Relaxed surfaces of Pt5SnP (P4/mmm)

Miller indices refer to the conventional cell with roughly a = 4.0 Å, c = 6.9 Å. A slab's termination, or an adsorbate's site, needn't be the most stable one. Unless it was free, the lattice is the bulk crystal's, which may come from another functional.

A (112) slab (4 P, 20 Pt and 4 Sn atoms), relaxed in RPBE:
28
Lattice="5.6705 0 0 0 9.1798 0 0 0 21.4221" pbc="T T F"
Sn 2.835 5.646 7.214
Pt 1.393 3.193 7.268
Pt 4.277 3.193 7.268
Pt 0 5.724 7.309
P 2.835 1.126 7.353
Pt 1.447 8.195 7.659
Pt 4.224 8.195 7.659
Pt 1.424 1.305 9.303
Pt 4.247 1.305 9.303
Sn 0 4.015 9.507
P 0 8.488 9.551
Pt 2.835 3.82 9.811
Pt 1.437 6.445 9.861
Pt 4.234 6.445 9.861
Pt 0 2.28 11.611
Pt 1.399 8.834 11.561
Pt 4.272 8.834 11.561
Sn 2.835 2.085 11.915
P 2.835 6.792 11.871
Pt 1.412 4.795 12.119
Pt 4.259 4.795 12.119
Pt 1.389 7.085 13.763
Pt 4.282 7.085 13.763
Pt 2.835 0.376 14.113
P 0 4.974 14.069
Sn 0 0.453 14.208
Pt 1.442 2.907 14.154
Pt 4.228 2.907 14.154

A (112) slab with CO added as an adsorbate (1 C, 1 O, 4 P, 20 Pt and 4 Sn atoms), relaxed in RPBE with the first 14 atoms held:
30
Lattice="5.6705 0 0 0 9.1798 0 0 0 21.4221" pbc="T T F"
Pt 1.393 3.193 6.018
Pt 4.277 3.193 6.018
Sn 2.835 5.646 5.964
P 2.835 1.126 6.103
Pt 0 5.724 6.059
Pt 1.447 8.195 6.409
Pt 4.224 8.195 6.409
Pt 1.424 1.305 8.053
Pt 4.247 1.305 8.053
Sn 0 4.015 8.257
P 0 8.488 8.301
Pt 2.835 3.82 8.561
Pt 1.437 6.445 8.611
Pt 4.234 6.445 8.611
Pt 1.409 8.824 10.293
Pt 4.268 8.824 10.293
Pt 0.004 2.258 10.471
P 2.836 6.755 10.591
Sn 2.839 2.089 10.66
Pt 1.407 4.737 10.875
Pt 4.268 4.735 10.872
Pt 1.399 7.027 12.501
Pt 4.272 7.025 12.498
Pt 2.841 0.292 12.813
P 0.001 4.991 12.828
Sn 0.004 0.313 12.897
Pt 1.418 2.855 13.039
Pt 4.26 2.857 13.04
C 2.839 3.025 14.488
O 2.838 3.207 15.655

A (112) slab with CO added as an adsorbate (1 C, 1 O, 4 P, 20 Pt and 4 Sn atoms), relaxed in RPBE with the first 14 atoms held:
30
Lattice="5.6705 0 0 0 9.1798 0 0 0 21.4221" pbc="T T F"
Pt 1.393 3.193 6.018
Pt 4.277 3.193 6.018
Sn 2.835 5.646 5.964
P 2.835 1.126 6.103
Pt 0 5.724 6.059
Pt 1.447 8.195 6.409
Pt 4.224 8.195 6.409
Pt 1.424 1.305 8.053
Pt 4.247 1.305 8.053
Sn 0 4.015 8.257
P 0 8.488 8.301
Pt 2.835 3.82 8.561
Pt 1.437 6.445 8.611
Pt 4.234 6.445 8.611
Pt 1.306 8.821 10.284
Pt 4.164 8.823 10.294
Pt 5.663 2.261 10.462
Sn 2.757 2.078 10.643
P 2.787 6.762 10.589
Pt 1.359 4.692 10.888
Pt 4.204 4.778 10.889
Pt 1.319 7.026 12.453
Pt 4.188 7.086 12.539
Pt 2.509 0.364 12.823
P 5.594 5.068 12.811
Sn 5.423 0.369 12.868
Pt 4.086 2.784 12.859
Pt 1.245 3.052 13.209
C 1.698 2.947 15.02
O 1.959 2.934 16.147
